Relaxed structures from a DFT study of the 180° domain wall on (11-20) in wurtzite Al0.917Lu0.083N

They can include metastable forms and reference structures, such as a clean host or a free molecule. Learned potentials proposed many of the starting structures, and made any amorphous part.

The alloy with the wall at one place (Al110Lu10N120), relaxed in r2SCAN+rVV10:
240
Lattice="10.0425 0 0 0 10.921 0 -0.0195 2.7786 23.7228" pbc="T T T"
N 0.434 10.146 0.64
Al 9.835 8.434 0.749
N 2.844 3.033 0.802
Al 4.745 3.014 0.842
Al 9.791 3.066 0.8
N 0.325 4.815 0.769
Al 2.249 4.806 0.828
N 2.91 8.463 0.798
Al 4.788 8.477 0.832
Al 2.316 10.242 0.77
N 5.309 10.265 0.838
N 7.863 2.958 0.855
Al 7.253 4.721 0.878
N 5.337 4.773 0.901
Al 7.222 10.289 0.892
N 7.927 8.587 1.039
N 0.445 7.429 2.16
Lu 9.822 0.33 2.335
Al 9.791 5.705 2.315
Al 2.297 7.516 2.312
N 5.329 7.529 2.348
N 2.8 0.295 2.361
Al 4.731 0.281 2.379
N 7.663 0.31 2.436
N 5.301 2.091 2.38
Al 7.201 2.114 2.399
Al 2.282 2.16 2.372
N 0.418 2.348 2.379
N 2.857 5.711 2.38
Al 4.748 5.717 2.379
N 7.873 5.748 2.368
Al 7.227 7.558 2.426
Al 4.746 3.024 3.929
N 7.87 3.032 3.931
N 5.364 4.801 3.894
Al 7.272 4.837 3.942
Al 4.733 8.428 3.912
N 2.846 3.029 3.968
Al 9.789 3.086 3.966
Al 2.238 4.839 3.958
N 0.329 4.893 3.966
N 2.781 8.436 3.957
Lu 9.843 8.416 3.955
N 7.69 8.487 3.992
Al 2.325 10.316 4.003
N 5.245 10.275 3.981
Al 7.165 10.295 3.992
N 0.472 10.401 4.135
Al 4.757 5.669 5.44
N 5.361 7.429 5.368
Al 2.243 2.124 5.531
N 5.36 2.121 5.454
Al 7.269 2.115 5.48
N 0.335 2.153 5.535
N 2.839 5.715 5.544
N 7.884 5.741 5.503
Al 7.241 7.525 5.52
N 7.874 11.231 5.501
Al 4.751 11.282 5.523
Al 9.774 5.703 5.579
Al 2.231 7.521 5.587
N 2.857 11.236 5.579
Al 9.782 11.268 5.585
N 0.359 7.442 5.75
N 5.434 4.726 6.896
Al 4.764 2.99 7.024
N 7.875 2.99 7.033
Al 7.307 4.8 7.04
N 2.846 3.027 7.105
Al 9.771 2.997 7.114
N 0.282 4.793 7.141
Al 2.186 4.821 7.106
N 2.662 8.504 7.145
N 7.8 8.511 7.084
Lu 4.809 8.562 7.09
Al 2.183 10.335 7.128
Al 7.316 10.385 7.102
N 5.447 10.584 7.102
Al 9.76 8.487 7.168
N 0.273 10.329 7.153
Al 7.263 2.148 8.599
N 7.806 5.759 8.642
N 0.363 2.099 8.67
Al 2.256 2.115 8.675
N 5.337 2.19 8.652
Lu 4.808 5.671 8.702
Al 9.758 5.745 8.697
N 2.647 5.756 8.69
N 0.242 7.575 8.741
Al 2.14 7.58 8.713
Al 7.328 7.593 8.69
N 2.85 11.223 8.691
N 7.865 11.248 8.708
Al 9.772 11.23 8.723
Al 4.771 11.295 8.692
N 5.473 7.648 8.851
N 7.977 3.152 9.998
Al 9.828 3.057 10.196
N 7.887 8.472 10.234
Al 2.245 10.297 10.248
N 5.335 10.3 10.225
Al 7.26 10.25 10.225
N 2.778 3.034 10.274
Al 4.705 2.984 10.255
N 0.3 4.87 10.294
Al 2.185 4.856 10.289
Al 7.313 4.866 10.264
N 2.824 8.476 10.266
Al 4.742 8.514 10.298
Al 9.771 8.493 10.297
N 0.352 10.294 10.252
N 5.426 4.707 10.504
N 5.265 1.951 11.66
Lu 7.394 2.108 11.744
N 0.216 2.118 11.844
N 0.353 7.574 11.848
N 5.343 7.609 11.838
Al 7.255 7.588 11.781
N 7.949 11.011 11.788
Al 4.696 11.147 11.79
N 2.784 11.199 11.84
Al 9.81 11.155 11.834
Al 2.181 2.1 11.862
N 2.829 5.757 11.852
Al 4.746 5.807 11.885
N 7.88 5.778 11.851
Al 9.775 5.777 11.867
Al 2.248 7.576 11.857
N 7.884 8.547 13.231
N 5.344 10.302 13.349
Al 7.273 10.277 13.343
Lu 4.865 3.028 13.435
Al 2.22 4.829 13.411
N 0.298 4.861 13.422
Al 7.267 4.902 13.433
N 5.363 5.064 13.429
N 2.854 8.497 13.406
Al 4.771 8.514 13.387
Al 9.794 8.512 13.366
N 0.327 10.288 13.398
Al 2.236 10.276 13.403
N 2.675 3.003 13.457
Al 9.77 3.074 13.461
N 7.798 3.124 13.575
N 4.944 7.581 15.033
N 9.963 7.598 15.03
Al 0.393 11.234 15.043
N 2.292 11.224 15.045
Al 5.409 11.161 15.038
N 7.356 11.202 15.05
Al 2.859 2.068 15.131
Al 7.93 2.098 15.144
N 9.851 2.098 15.089
N 7.313 5.597 15.149
Al 0.422 5.8 15.077
N 2.359 5.773 15.062
Al 5.417 5.778 15.112
Al 2.94 7.561 15.06
Lu 7.774 7.62 15.122
N 4.79 1.977 15.301
N 4.711 10.179 16.433
Al 0.408 3.054 16.613
N 2.288 3.059 16.62
N 4.809 4.845 16.61
Al 2.91 4.85 16.62
N 9.857 4.86 16.622
Al 0.442 8.495 16.596
N 2.318 8.477 16.603
Al 5.358 8.476 16.63
Al 2.864 10.289 16.566
N 9.895 10.303 16.6
Al 7.997 10.358 16.647
N 7.338 3.013 16.692
Al 5.423 3.075 16.68
Al 7.953 4.81 16.67
N 7.23 8.664 16.914
N 4.723 7.463 18.046
Lu 5.389 11.302 18.134
Al 2.873 2.204 18.213
Al 8.006 2.174 18.243
N 9.907 2.167 18.198
N 2.301 5.737 18.198
Al 5.413 5.738 18.179
Al 0.406 5.759 18.198
N 7.346 5.803 18.21
Al 2.859 7.549 18.168
N 9.897 7.586 18.176
Al 0.423 11.257 18.171
N 2.359 11.259 18.161
N 7.563 11.29 18.189
N 4.742 2.397 18.269
Al 7.993 7.618 18.273
Al 8.059 10.363 19.738
Al 0.413 3.072 19.765
N 2.305 3.073 19.793
Al 5.428 3.14 19.816
N 7.346 3.11 19.763
Al 2.917 4.877 19.781
N 4.834 4.934 19.814
Al 7.942 4.889 19.772
N 9.85 4.878 19.772
Lu 5.4 8.45 19.82
Al 0.412 8.49 19.773
N 2.35 8.478 19.775
Al 2.819 10.346 19.787
N 9.969 10.34 19.763
N 7.578 8.524 19.87
N 4.668 10.417 19.903
N 7.264 11.385 21.102
Al 5.389 11.332 21.315
Al 2.928 13.087 21.339
Al 7.937 13.113 21.31
N 9.846 13.068 21.305
Al 0.418 5.747 21.361
Al 5.442 5.737 21.425
N 7.357 5.737 21.355
N 2.302 5.752 21.356
Al 8.026 7.514 21.397
Al 2.863 7.556 21.395
N 9.923 7.559 21.363
Al 0.428 11.267 21.354
N 2.326 11.28 21.376
N 4.822 13.119 21.366
N 4.719 7.445 21.562
Al 0.45 3.051 22.829
N 9.871 10.303 22.833
N 7.346 3.026 22.919
N 2.371 3.086 22.872
Al 5.416 3.062 22.92
N 4.861 4.824 22.947
Al 7.934 4.81 22.914
N 9.86 4.825 22.909
Al 2.935 4.853 22.891
N 7.285 8.247 22.914
Al 0.429 8.552 22.878
N 2.353 8.552 22.912
Al 2.961 10.316 22.875
N 4.991 10.306 22.906
Lu 7.675 10.315 22.902
Al 5.378 8.414 22.972
